Relaxed surfaces of CsRbLa2Th2Ti2O12 (P4mm)

Miller indices refer to the conventional cell with roughly a = 4.0 Å, c = 19.9 Å. A slab's termination, or an adsorbate's site, needn't be the most stable one. Unless it was free, the lattice is the bulk crystal's, which may come from another functional.

A (001) slab (1 Cs, 2 La, 12 O, 1 Rb, 2 Th and 2 Ti atoms), relaxed in r2SCAN with the first 10 atoms held:
20
Lattice="3.9625 0 0 0 3.9625 0 0 0 33.4205" pbc="T T F"
La 0 0 12.44
O 1.981 0 13.726
O 0 1.981 13.726
Th 1.981 1.981 15.138
O 1.981 0 16.524
O 0 1.981 16.524
Th 0 0 17.939
O 1.981 0 19.323
O 0 1.981 19.323
La 1.981 1.981 20.64
Rb 0 0 8.193
O 1.981 1.981 8.484
Ti 1.981 1.981 10.196
O 1.981 0 10.638
O 0 1.981 10.638
O 1.981 0 22.431
O 0 1.981 22.431
Ti 0 0 22.868
O 0 0 24.583
Cs 1.981 1.981 25.22

A (102) slab (3 Cs, 6 La, 36 O, 3 Rb, 6 Th and 6 Ti atoms), relaxed in r2SCAN with the first 26 atoms held:
60
Lattice="3.9625 0 0 0 21.4659 0 0 0 28.5977" pbc="T T F"
Ti 0 4.423 12.039
O 1.981 10.318 12.249
O 1.981 15.936 12.349
O 0 0.404 12.574
O 0 6.016 12.672
Ti 1.981 11.915 12.884
O 0 12.316 13.043
La 1.981 1.627 13.06
O 1.981 18.537 13.382
O 0 3.272 13.714
Th 0 19.852 13.904
Rb 0 9.329 13.988
O 0 15.205 14.19
O 1.981 21.138 14.416
Th 1.981 16.517 14.712
Cs 1.981 5.894 14.755
O 1.981 11.584 14.884
O 0 17.805 15.223
O 1.981 2.541 15.555
La 0 13.278 15.557
Ti 0 2.96 15.722
O 1.981 8.855 15.932
O 1.981 14.473 16.031
O 0 20.407 16.257
O 0 4.553 16.354
Ti 1.981 10.452 16.566
O 1.981 5.162 8.054
Ti 0 5.585 8.462
O 0 1.758 8.885
O 0 7.209 8.872
La 1.981 2.883 9.341
O 1.981 19.966 9.76
O 0 4.613 10.031
Rb 0 11.277 10.285
Th 0 21.229 10.276
O 0 16.77 10.487
O 1.981 1.07 10.751
Cs 1.981 7.5 10.934
Th 1.981 17.964 11.048
O 1.981 13.056 11.385
O 0 19.287 11.599
O 1.981 3.962 11.793
La 0 14.762 11.839
La 1.981 0.139 16.759
O 0 10.897 16.805
O 1.981 17.055 17.021
O 0 1.809 17.218
Rb 0 7.542 17.61
Th 0 18.393 17.56
O 0 13.789 17.871
O 1.981 19.571 18.123
Th 1.981 15.117 18.34
Cs 1.981 3.706 18.522
O 1.981 10.275 18.564
O 0 16.362 18.852
La 0 11.984 19.279
O 1.981 7.605 19.498
O 1.981 13.103 19.738
Ti 1.981 9.193 20.048
O 0 9.584 20.476
